Relaxed surfaces of ZnPtTeO6 (P42nm)

Miller indices refer to the conventional cell with roughly a = 4.6 Å, c = 9.2 Å. A slab's termination, or an adsorbate's site, needn't be the most stable one. Unless it was free, the lattice is the bulk crystal's, which may come from another functional.

A (110) slab (48 O, 8 Pt, 8 Te and 8 Zn atoms), relaxed in r2SCAN:
72
Lattice="6.524 0 0 0 9.2921 0 0 0 26.6594" pbc="T T F"
O 0 2.937 7.086
O 0 0.01 7.151
O 0 6.308 7.186
Zn 0 4.612 8.145
Te 0 1.568 8.319
O 2 1.555 8.342
O 4.524 1.555 8.342
O 2.025 4.659 8.405
O 4.499 4.659 8.405
Pt 0 7.746 8.41
Zn 3.262 0.046 8.517
Pt 3.262 3.117 8.488
Te 3.262 6.234 8.527
O 1.985 7.764 8.466
O 4.539 7.764 8.466
O 0 0.097 9.625
O 0 3.049 9.657
O 0 6.174 9.732
O 3.262 3.02 10.438
O 3.262 6.172 10.424
O 3.262 0.004 10.516
Pt 0 3.072 11.646
Zn 0 9.275 11.615
O 1.317 1.534 11.686
Te 3.262 1.516 11.743
O 5.207 1.534 11.686
O 1.234 4.654 11.68
O 5.29 4.654 11.68
Te 0 6.185 11.651
O 1.26 7.669 11.707
Pt 3.262 7.71 11.746
O 5.264 7.669 11.707
Zn 3.262 4.611 11.777
O 3.262 0.001 12.972
O 3.262 2.997 12.965
O 3.262 6.167 13.038
O 0 6.167 13.621
O 0 0.001 13.687
O 0 2.997 13.695
Te 0 1.516 14.917
Zn 0 4.611 14.882
Pt 0 7.71 14.914
O 1.945 1.534 14.973
O 4.579 1.534 14.973
Pt 3.262 3.072 15.014
O 2.028 4.654 14.979
O 4.496 4.654 14.979
Te 3.262 6.185 15.009
O 2.002 7.669 14.952
O 4.522 7.669 14.952
Zn 3.262 9.275 15.044
O 0 0.004 16.143
O 0 3.02 16.221
O 0 6.172 16.235
O 3.262 6.174 16.928
O 3.262 0.097 17.035
O 3.262 3.049 17.003
Zn 0 0.046 18.142
Te 0 6.234 18.133
Pt 0 3.117 18.172
Pt 3.262 7.746 18.249
O 1.277 7.764 18.194
O 5.247 7.764 18.194
O 1.262 1.555 18.317
Te 3.262 1.568 18.341
O 5.262 1.555 18.317
O 1.237 4.659 18.254
O 5.287 4.659 18.254
Zn 3.262 4.612 18.515
O 3.262 0.01 19.509
O 3.262 6.308 19.473
O 3.262 2.937 19.573

A (101) slab (36 O, 6 Pt, 6 Te and 6 Zn atoms), relaxed in r2SCAN with the first 18 atoms held:
54
Lattice="4.6132 0 0 0 10.3742 0 0 0 25.5216" pbc="T T F"
O 1.383 2.879 11.262
O 0.924 8.066 11.262
Zn 2.307 1.077 11.399
Zn 0 6.264 11.399
O 3.724 4.432 11.483
O 3.196 9.62 11.483
O 0.868 0.471 12.704
O 1.438 5.658 12.704
Pt 2.307 3.846 12.774
Pt 0 9.033 12.774
O 3.231 2.057 12.917
O 3.689 7.244 12.917
O 0.889 3.172 14.022
O 1.417 8.359 14.022
Te 0 1.451 14.16
Te 2.307 6.638 14.16
O 3.175 4.886 14.26
O 3.745 10.073 14.26
O 1.624 4.9 7.202
O 0.683 10.087 7.202
O 3.195 1.461 7.389
O 3.724 6.648 7.389
Zn 2.387 3.14 7.454
Zn 4.533 8.327 7.454
Pt 4.483 0.76 8.568
O 0.881 2.498 8.561
Pt 2.437 5.947 8.568
O 1.426 7.685 8.561
O 3.461 4.233 8.715
O 3.458 9.421 8.715
O 1.265 0.012 9.909
O 1.042 5.199 9.909
Te 0.063 3.54 10.039
Te 2.244 8.727 10.039
O 3.724 1.837 10.108
O 3.196 7.024 10.108
O 1.341 0.817 15.419
O 0.966 6.004 15.419
O 3.685 2.401 15.564
Zn 0.038 4.197 15.556
O 3.235 7.588 15.564
Zn 2.269 9.384 15.556
Pt 2.312 1.776 16.942
Pt 4.608 6.963 16.942
O 3.297 0.033 16.985
O 1.394 3.571 16.976
O 3.623 5.22 16.985
O 0.913 8.758 16.976
O 1.087 0.992 18.234
O 1.219 6.179 18.234
O 3.274 2.728 18.316
Te 2.391 4.586 18.325
O 3.646 7.916 18.316
Te 4.528 9.773 18.325

A (100) slab (36 O, 6 Pt, 6 Te and 6 Zn atoms), relaxed in r2SCAN:
54
Lattice="4.6132 0 0 0 9.2921 0 0 0 27.6409" pbc="T T F"
O 0.496 1.612 6.948
O 0.715 7.49 6.979
O 0.849 4.64 7.141
Zn 0.122 9.232 7.841
Pt 0 3.049 8.053
Te 0.153 6.16 8.127
O 3.681 7.687 8.848
O 3.584 1.505 8.886
O 3.745 4.723 8.925
O 1.407 0.014 9.47
O 1.311 3.087 9.546
O 1.454 6.186 9.493
Te 2.304 1.548 10.32
Pt 2.361 7.753 10.345
Zn 2.391 4.643 10.421
O 3.196 0.051 11.205
O 3.24 3.02 11.198
O 3.314 6.232 11.271
O 0.969 1.551 11.754
O 0.923 4.698 11.821
O 0.96 7.693 11.818
Zn 0.032 0 12.653
Pt 0.029 3.097 12.652
Te 0.044 6.224 12.684
O 3.755 4.692 13.508
O 3.704 1.555 13.552
O 3.738 7.701 13.558
O 1.449 0.046 14.133
O 1.431 3.055 14.083
O 1.398 6.201 14.089
Te 2.351 1.578 14.957
Zn 2.338 4.646 14.988
Pt 2.336 7.743 14.988
O 3.229 0.052 15.82
O 3.267 3.047 15.823
O 3.276 6.197 15.887
O 1.007 1.586 16.37
O 0.89 4.697 16.436
O 0.933 7.666 16.443
Zn 0.084 9.289 17.22
Pt 0.055 3.107 17.296
Te 4.611 6.194 17.321
O 3.761 1.54 18.148
O 3.617 7.734 18.095
O 3.713 4.661 18.171
O 1.438 0.077 18.716
O 1.375 3.041 18.793
O 1.278 6.151 18.755
Te 2.459 1.514 19.514
Pt 2.307 7.695 19.588
Zn 2.429 4.586 19.8
O 3.156 9.286 20.5
O 3.021 2.844 20.662
O 2.803 6.258 20.693

A (210) slab (60 O, 10 Pt, 10 Te and 10 Zn atoms), relaxed in r2SCAN with the first 36 atoms held:
90
Lattice="9.2921 0 0 0 10.3154 0 0 0 25.1967" pbc="T T F"
Te 1.555 1.032 10.638
Zn 4.637 1.032 10.638
Pt 7.729 1.032 10.638
O 1.544 2.887 11.256
O 7.68 2.933 11.272
O 4.675 2.961 11.281
O 0.029 7.609 11.536
O 3.034 7.619 11.508
O 6.19 7.634 11.461
Pt 3.083 4.126 11.669
Te 6.201 4.126 11.669
Zn 9.283 4.126 11.669
O 0.029 0.643 11.803
O 3.034 0.634 11.831
O 6.19 0.618 11.877
O 4.675 5.291 12.058
O 7.68 5.319 12.067
O 1.544 5.366 12.083
Te 1.555 7.221 12.701
Zn 4.637 7.221 12.701
Pt 7.729 7.221 12.701
O 1.544 9.076 13.319
O 7.68 9.122 13.335
O 4.675 9.15 13.344
O 6.19 3.508 13.524
O 0.029 3.483 13.599
O 3.034 3.492 13.571
Pt 3.083 0 13.732
Te 6.201 0 13.732
Zn 9.283 0 13.732
O 0.029 6.832 13.866
O 3.034 6.823 13.894
O 6.19 6.808 13.941
O 1.544 1.24 14.146
O 4.675 1.165 14.121
O 7.68 1.193 14.13
O 1.652 1.131 6.763
O 7.534 1.041 6.867
O 4.684 0.958 7.049
O 2.918 5.536 7.297
Zn 9.266 1.943 7.439
O 6.303 5.619 7.44
O 9.287 5.581 7.391
Pt 3.062 2.079 7.548
Te 6.186 2.034 7.643
O 1.479 3.268 7.944
O 4.711 3.262 7.94
O 7.686 3.305 7.918
Zn 4.59 5.234 8.332
Te 1.557 5.165 8.484
Pt 7.734 5.174 8.583
O 1.575 7.117 9.08
O 4.66 7.099 9.111
O 7.79 7.03 9.272
O 0.022 1.398 9.443
O 6.188 1.399 9.425
O 3.078 1.513 9.437
Zn 0.077 8.241 9.638
Pt 3.153 8.259 9.558
O 0.071 4.77 9.733
Te 6.25 8.19 9.651
O 3.037 4.783 9.764
O 6.174 4.769 9.847
O 4.721 9.433 9.93
O 7.737 9.463 9.905
O 1.593 9.552 9.879
Te 1.563 3.105 14.846
Pt 7.729 3.065 14.752
Zn 4.593 2.971 14.994
O 7.732 4.916 15.383
O 1.554 5.006 15.523
O 4.707 4.964 15.548
O 0.081 9.582 15.624
O 3.136 9.697 15.604
O 6.281 9.757 15.59
Te 6.258 6.15 15.711
Zn 0.002 6.202 15.798
O 0.009 2.679 15.946
O 6.302 2.694 15.937
Pt 3.174 6.16 15.926
O 2.914 2.683 16.03
O 4.798 7.27 16.414
O 7.613 7.098 16.537
O 1.575 7.35 16.493
Te 1.721 9.218 16.875
Pt 7.951 9.751 16.855
Zn 4.837 9.263 16.988
O 6.562 9.549 18.012
O 3.136 9.202 18.058
O 0.243 9.591 18.071

A (111) slab (96 O, 16 Pt, 16 Te and 16 Zn atoms), relaxed in r2SCAN with the first 54 atoms held:
144
Lattice="10.3742 0 0 -4.1028 12.3863 0 0 0 26.9224" pbc="T T F"
O 5.658 5.311 11.319
O 3.607 11.504 11.319
Te 3.503 1.16 11.444
Te 1.451 7.353 11.444
O -0.755 3.186 11.582
O -2.806 9.379 11.582
O 5.223 0.405 11.934
O 4.432 2.793 11.934
O 3.172 6.598 11.934
O 2.381 8.986 11.934
Pt 3.846 4.71 11.95
Pt 1.794 10.903 11.95
O 0.036 0.012 12.287
O -2.015 6.205 12.287
Zn 6.264 2.075 12.465
Zn 4.212 8.268 12.465
O 2.057 4.118 12.674
O 0.005 10.311 12.674
O 8.066 1.295 12.98
O 7.244 3.776 12.98
Te 6.638 5.635 12.983
O 6.014 7.488 12.98
O 5.193 9.969 12.98
Te 4.587 11.828 12.983
O 2.879 0.953 13.286
O 0.827 7.147 13.286
Pt 9.033 2.992 13.489
Pt 6.981 9.185 13.489
O 4.886 5.055 13.637
O 2.835 11.248 13.637
Zn 1.077 0.357 14.004
O 0.471 2.299 14.017
O -0.301 4.63 14.017
Zn -0.975 6.55 14.004
O -1.58 8.492 14.017
O -2.353 10.823 14.017
O 5.658 1.874 14.397
O 3.607 8.067 14.397
Te 1.451 3.917 14.522
Te -0.6 10.11 14.522
O 7.568 5.943 14.66
O 5.517 12.136 14.66
Pt 3.846 1.274 15.028
O 3.172 3.162 15.012
O 2.381 5.55 15.012
Pt 1.794 7.467 15.028
O 1.121 9.355 15.012
O 0.33 11.743 15.012
O 8.359 2.769 15.364
O 6.308 8.962 15.364
Zn 4.212 4.832 15.543
Zn 2.161 11.025 15.543
O 2.057 0.681 15.752
O 0.005 6.874 15.752
O 1.701 6.032 7.184
O -0.351 12.225 7.184
O 4.535 2.534 7.468
O 2.484 8.727 7.468
O 2.093 3.442 7.713
O 0.042 9.636 7.713
Zn 2.834 1.536 7.963
Pt 0.663 4.81 8.038
Zn 0.782 7.729 7.963
Pt -1.389 11.003 8.038
O 7.658 2.667 8.226
O 5.607 8.86 8.226
Te 3.74 4.429 8.336
Te 1.688 10.622 8.336
O 1.484 0.175 8.486
O -0.568 6.368 8.486
O 6.517 0.147 8.679
O 4.465 6.34 8.679
Pt 5.86 2.076 8.899
Pt 3.809 8.269 8.899
O -0.053 3.399 9.15
O -2.104 9.592 9.15
O 5.421 3.957 9.227
O 3.369 10.15 9.227
Zn 6.241 5.737 9.477
Zn 4.189 11.93 9.477
O 4.08 1.384 9.619
O 2.028 7.577 9.619
O 9.418 1.061 9.727
O 7.367 7.254 9.727
Te 8.634 2.891 9.885
O 8.044 4.758 9.88
Te 6.583 9.084 9.885
O 5.993 10.951 9.88
O 2.919 4.362 10.131
O 0.867 10.555 10.131
Pt 0.776 0.194 10.367
Pt -1.275 6.388 10.367
O 7.017 2.077 10.565
O 4.965 8.27 10.565
O 1.772 1.858 10.877
O -0.279 8.051 10.877
Zn 1.074 3.743 10.962
O 0.493 5.698 10.993
Zn -0.977 9.936 10.962
O -1.558 11.891 10.993
O 7.253 0.328 16.03
O 6.014 4.065 16.03
O 5.201 6.521 16.03
O 3.963 10.259 16.03
Te 6.621 2.193 16.055
Te 4.57 8.386 16.055
O 0.766 3.69 16.323
O -1.285 9.883 16.323
Pt 6.956 5.74 16.624
Pt 4.905 11.933 16.624
O 4.897 1.62 16.731
O 2.845 7.814 16.731
O -0.334 1.175 17.187
Zn 9.296 3.079 17.224
O -1.617 5.051 17.186
O -2.385 7.369 17.187
Zn 7.245 9.272 17.224
O -3.668 11.244 17.186
Te 1.528 0.506 17.539
O 3.547 4.612 17.459
Te -0.524 6.699 17.539
O 1.496 10.805 17.459
O 7.374 2.442 17.768
O 5.323 8.635 17.768
O 2.345 2.118 18.143
Pt 1.688 3.995 18.113
O 1.094 5.893 18.143
O 0.294 8.311 18.143
Pt -0.364 10.188 18.113
O -0.957 12.086 18.143
O 6.216 5.497 18.441
O 4.165 11.69 18.441
O 0.027 3.444 18.794
O -2.024 9.637 18.794
Te 4.467 4.916 19.126
Te 2.415 11.109 19.126
Zn 6.203 2.054 19.266
Zn 4.152 8.248 19.266
O 2.694 4.329 19.774
O 0.642 10.523 19.774
O 6.33 0.334 20.008
O 5.278 3.511 20.007
O 4.279 6.527 20.008
O 3.227 9.704 20.007

A (111) slab (96 O, 16 Pt, 16 Te and 16 Zn atoms), relaxed in r2SCAN with the first 54 atoms held:
144
Lattice="10.3742 0 0 -4.1028 12.3863 0 0 0 26.9224" pbc="T T F"
O 5.658 5.311 11.319
O 3.607 11.504 11.319
Te 3.503 1.16 11.444
Te 1.451 7.353 11.444
O -0.755 3.186 11.582
O -2.806 9.379 11.582
O 5.223 0.405 11.934
O 4.432 2.793 11.934
O 3.172 6.598 11.934
O 2.381 8.986 11.934
Pt 3.846 4.71 11.95
Pt 1.794 10.903 11.95
O 0.036 0.012 12.287
O -2.015 6.205 12.287
Zn 6.264 2.075 12.465
Zn 4.212 8.268 12.465
O 2.057 4.118 12.674
O 0.005 10.311 12.674
O 8.066 1.295 12.98
O 7.244 3.776 12.98
Te 6.638 5.635 12.983
O 6.014 7.488 12.98
O 5.193 9.969 12.98
Te 4.587 11.828 12.983
O 2.879 0.953 13.286
O 0.827 7.147 13.286
Pt 9.033 2.992 13.489
Pt 6.981 9.185 13.489
O 4.886 5.055 13.637
O 2.835 11.248 13.637
Zn 1.077 0.357 14.004
O 0.471 2.299 14.017
O -0.301 4.63 14.017
Zn -0.975 6.55 14.004
O -1.58 8.492 14.017
O -2.353 10.823 14.017
O 5.658 1.874 14.397
O 3.607 8.067 14.397
Te 1.451 3.917 14.522
Te -0.6 10.11 14.522
O 7.568 5.943 14.66
O 5.517 12.136 14.66
Pt 3.846 1.274 15.028
O 3.172 3.162 15.012
O 2.381 5.55 15.012
Pt 1.794 7.467 15.028
O 1.121 9.355 15.012
O 0.33 11.743 15.012
O 8.359 2.769 15.364
O 6.308 8.962 15.364
Zn 4.212 4.832 15.543
Zn 2.161 11.025 15.543
O 2.057 0.681 15.752
O 0.005 6.874 15.752
O 4.636 2.316 7.368
O 2.585 8.509 7.368
O 2.205 5.805 7.489
O 0.153 11.998 7.489
O 2.143 3.319 7.801
O 0.091 9.512 7.801
Zn 2.925 1.496 7.999
Zn 0.874 7.689 7.999
Pt 0.773 4.708 8.092
Pt -1.278 10.901 8.092
O 7.645 2.651 8.214
O 5.594 8.844 8.214
Te 3.641 4.574 8.351
Te 1.59 10.767 8.351
O 1.628 0.114 8.49
O -0.423 6.308 8.49
O 6.586 0.117 8.651
O 4.535 6.31 8.651
Pt 5.852 2.068 8.872
Pt 3.801 8.261 8.872
O -0.095 3.321 9.127
O -2.146 9.514 9.127
O 5.355 3.917 9.179
O 3.304 10.11 9.179
Zn 6.278 5.651 9.466
Zn 4.226 11.844 9.466
O 4.091 1.392 9.636
O 2.039 7.585 9.636
O 9.411 1.015 9.743
O 7.36 7.208 9.743
Te 8.625 2.85 9.88
O 8.064 4.734 9.867
Te 6.574 9.043 9.88
O 6.013 10.927 9.867
O 2.893 4.437 10.152
O 0.841 10.63 10.152
Pt 0.797 0.177 10.355
Pt -1.255 6.37 10.355
O 6.996 2.092 10.563
O 4.945 8.285 10.563
O 1.776 1.852 10.868
O -0.275 8.045 10.868
Zn 1.06 3.734 10.954
O 0.496 5.693 11.014
Zn -0.991 9.927 10.954
O -1.555 11.886 11.014
O 7.252 0.328 16.031
O 6.014 4.065 16.032
O 5.201 6.521 16.031
O 3.962 10.258 16.032
Te 6.622 2.193 16.054
Te 4.57 8.386 16.054
O 0.766 3.689 16.325
O -1.285 9.883 16.325
Pt 6.956 5.74 16.622
Pt 4.905 11.933 16.622
O 4.898 1.621 16.732
O 2.846 7.814 16.732
O -0.334 1.176 17.184
Zn 9.293 3.078 17.229
O -1.618 5.05 17.188
O -2.386 7.369 17.184
Zn 7.242 9.271 17.229
O -3.67 11.244 17.188
Te 1.525 0.505 17.539
O 3.547 4.611 17.458
Te -0.526 6.699 17.539
O 1.496 10.805 17.458
O 7.373 2.441 17.769
O 5.322 8.635 17.769
O 2.341 2.116 18.145
Pt 1.686 3.994 18.114
O 1.089 5.892 18.145
O 0.29 8.309 18.145
Pt -0.366 10.188 18.114
O -0.962 12.085 18.145
O 6.214 5.495 18.44
O 4.163 11.688 18.44
O 0.024 3.443 18.797
O -2.027 9.636 18.797
Te 4.468 4.916 19.122
Te 2.416 11.109 19.122
Zn 6.197 2.051 19.261
Zn 4.146 8.244 19.261
O 2.69 4.328 19.771
O 0.638 10.521 19.771
O 6.323 0.331 20.006
O 5.269 3.506 20.003
O 4.271 6.525 20.006
O 3.218 9.699 20.003
